Relaxed structures: I41/amd Sn(110) on Pm-3m NbO(100)

8 cells of Sn(110) on 6 of NbO(100), with [1-10] along [010]; the film is strained by +2.0% and −0.9% in the plane and −0.3% along its normal. The learned potential PET-MAD placed the film on the substrate, for up to three pairs of terminations. DFT then relaxed up to 6 Å on each side of the interface, with the rest of the substrate held and the rest of the film rigid, and the same atoms of each slab alone.

The interface (Nb54O54Sn48), relaxed in r2SCAN+rVV10:
156
Lattice="8.4168 0 0 0 12.6252 0 0 0 38.4" pbc="T T F"
O 2.096 0.006 7.622
O 6.305 0.006 7.622
O 4.202 2.11 7.623
O 8.41 2.11 7.623
O 2.096 4.214 7.622
O 6.305 4.214 7.622
O 4.202 6.318 7.623
O 8.41 6.318 7.623
O 2.096 8.422 7.622
O 6.305 8.422 7.622
O 4.202 10.527 7.623
O 8.41 10.527 7.623
Nb 2.103 2.116 7.752
Nb 6.312 2.116 7.752
Nb 2.103 6.325 7.752
Nb 6.312 6.325 7.752
Nb 2.103 10.533 7.752
Nb 6.312 10.533 7.752
Nb 4.204 2.11 9.644
Nb 8.412 2.11 9.644
Nb 2.101 4.202 9.645
Nb 6.31 4.202 9.645
Nb 4.204 6.319 9.644
Nb 8.412 6.319 9.644
Nb 2.101 8.41 9.645
Nb 6.31 8.41 9.645
Nb 4.204 10.527 9.644
Nb 8.412 10.527 9.644
Nb 2.101 12.618 9.645
Nb 6.31 12.618 9.645
O 4.204 0.006 9.813
O 8.413 0.006 9.813
O 4.204 4.214 9.813
O 8.413 4.214 9.813
O 4.204 8.423 9.813
O 8.413 8.423 9.813
O 2.093 0.007 11.838
O 6.302 0.007 11.838
O 4.203 2.107 11.838
O 8.412 2.107 11.838
O 2.093 4.215 11.838
O 6.302 4.215 11.838
O 4.203 6.315 11.838
O 8.412 6.315 11.838
O 2.093 8.424 11.838
O 6.302 8.424 11.838
O 4.203 10.524 11.838
O 8.412 10.524 11.838
Nb 2.101 2.11 11.91
Nb 6.309 2.11 11.91
Nb 2.101 6.318 11.91
Nb 6.309 6.318 11.91
Nb 2.101 10.526 11.91
Nb 6.309 10.526 11.91
Nb 2.1 0.011 13.91
Nb 6.307 0.009 13.914
Nb 2.099 4.213 13.922
Nb 6.307 4.213 13.922
Nb 2.099 8.416 13.915
Nb 6.306 8.415 13.909
Nb 4.202 10.525 13.932
Nb 8.411 10.525 13.929
O 4.204 0.007 13.987
O 8.412 0.005 13.989
Nb 4.216 2.112 13.954
Nb 8.398 2.109 13.956
O 4.203 4.212 14.005
O 8.412 4.212 14.003
Nb 0.006 6.314 13.956
Nb 4.188 6.311 13.953
O 4.202 8.417 13.985
O 8.412 8.419 13.989
O 2.106 0.006 16.026
O 6.301 0 16.014
O 2.088 4.212 16.026
O 6.317 4.213 16.026
O 2.104 8.425 16.014
O 6.298 8.419 16.026
Nb 2.097 10.533 16.029
O 4.203 10.526 16.043
Nb 6.309 10.518 16.029
O 8.411 10.526 16.041
Nb 2.091 2.104 16.087
O 4.204 2.098 16.08
Nb 6.304 2.106 16.063
O 8.404 2.101 16.091
O 0.002 6.323 16.089
Nb 2.103 6.32 16.064
O 4.202 6.325 16.081
Nb 6.314 6.321 16.087
O 4.219 0.004 18.035
O 4.203 4.212 18.002
O 8.411 4.212 18.029
O 4.187 8.42 18.037
O 8.409 8.431 18.003
O 8.413 12.618 18.002
Nb 2.097 0.022 18.101
Nb 2.092 4.111 18.112
Nb 6.312 4.316 18.112
Nb 6.307 8.403 18.1
Nb 2.098 8.541 18.108
Nb 4.202 10.525 18.113
Nb 8.411 10.525 18.112
Nb 6.306 12.514 18.107
Nb 4.269 2.107 18.167
Nb 8.327 2.102 18.194
Nb 0.076 6.321 18.191
Nb 4.138 6.317 18.169
Sn 2.084 1.988 20.235
Sn 6.323 6.434 20.236
Sn 6.288 10.26 20.252
Sn 2.117 10.791 20.254
Sn 6.194 3.353 20.718
Sn 2.223 5.066 20.723
Sn 6.512 0.527 20.866
Sn 1.903 7.893 20.863
Sn 4.097 1.075 22.518
Sn 0.112 2.643 22.524
Sn 8.3 5.759 22.52
Sn 4.315 7.33 22.517
Sn 4.207 10.517 22.496
Sn 8.289 9.016 22.639
Sn 0.126 11.999 22.628
Sn 4.206 4.199 22.729
Sn 2.1 0.253 24.704
Sn 6.297 1.812 24.693
Sn 2.117 6.579 24.692
Sn 6.31 8.136 24.708
Sn 2.091 9.674 24.679
Sn 6.324 11.344 24.677
Sn 2.115 3.408 24.758
Sn 6.298 4.983 24.756
Sn 0.004 1.064 26.749
Sn 4.213 2.642 26.749
Sn 0.004 4.22 26.749
Sn 4.213 5.798 26.749
Sn 0.004 7.377 26.749
Sn 4.213 8.955 26.749
Sn 0.004 10.533 26.749
Sn 4.213 12.111 26.749
Sn 6.321 0.252 28.87
Sn 2.112 1.83 28.87
Sn 6.321 3.408 28.87
Sn 2.112 4.986 28.87
Sn 6.321 6.564 28.87
Sn 2.112 8.142 28.87
Sn 6.321 9.72 28.87
Sn 2.112 11.299 28.87
Sn 4.229 1.081 30.826
Sn 0.021 2.659 30.826
Sn 4.229 4.237 30.826
Sn 0.021 5.815 30.826
Sn 4.229 7.393 30.826
Sn 0.021 8.972 30.826
Sn 4.229 10.55 30.826
Sn 0.021 12.128 30.826

The strained slab of I41/amd Sn(110) alone (Sn48), relaxed in r2SCAN+rVV10:
48
Lattice="8.4168 0 0 0 12.6252 0 0 0 24" pbc="T T F"
Sn 6.63 0.929 6.827
Sn 2.422 2.507 6.827
Sn 6.631 4.085 6.826
Sn 2.423 5.663 6.826
Sn 6.631 7.242 6.827
Sn 2.422 8.82 6.826
Sn 6.631 10.398 6.826
Sn 2.422 11.976 6.827
Sn 4.323 1.052 8.721
Sn 0.115 2.63 8.721
Sn 4.324 4.208 8.72
Sn 0.116 5.787 8.721
Sn 4.323 7.365 8.721
Sn 0.115 8.943 8.721
Sn 4.324 10.521 8.72
Sn 0.115 12.099 8.721
Sn 2.255 0.681 11
Sn 6.464 2.259 11
Sn 2.255 3.838 11
Sn 6.463 5.415 11
Sn 2.255 6.994 11
Sn 6.464 8.572 11
Sn 2.255 10.15 11
Sn 6.463 11.728 11
Sn 0.017 1.075 13.009
Sn 4.225 2.654 13.009
Sn 0.017 4.232 13.009
Sn 4.225 5.81 13.009
Sn 0.017 7.388 13.009
Sn 4.225 8.966 13.009
Sn 0.017 10.544 13.009
Sn 4.225 12.122 13.009
Sn 6.333 0.263 15.13
Sn 2.124 1.841 15.13
Sn 6.333 3.419 15.13
Sn 2.124 4.997 15.13
Sn 6.333 6.576 15.13
Sn 2.124 8.154 15.13
Sn 6.333 9.732 15.13
Sn 2.124 11.31 15.13
Sn 4.242 1.092 17.086
Sn 0.034 2.67 17.086
Sn 4.242 4.249 17.086
Sn 0.034 5.827 17.086
Sn 4.242 7.405 17.086
Sn 0.034 8.983 17.086
Sn 4.242 10.561 17.086
Sn 0.034 12.139 17.086
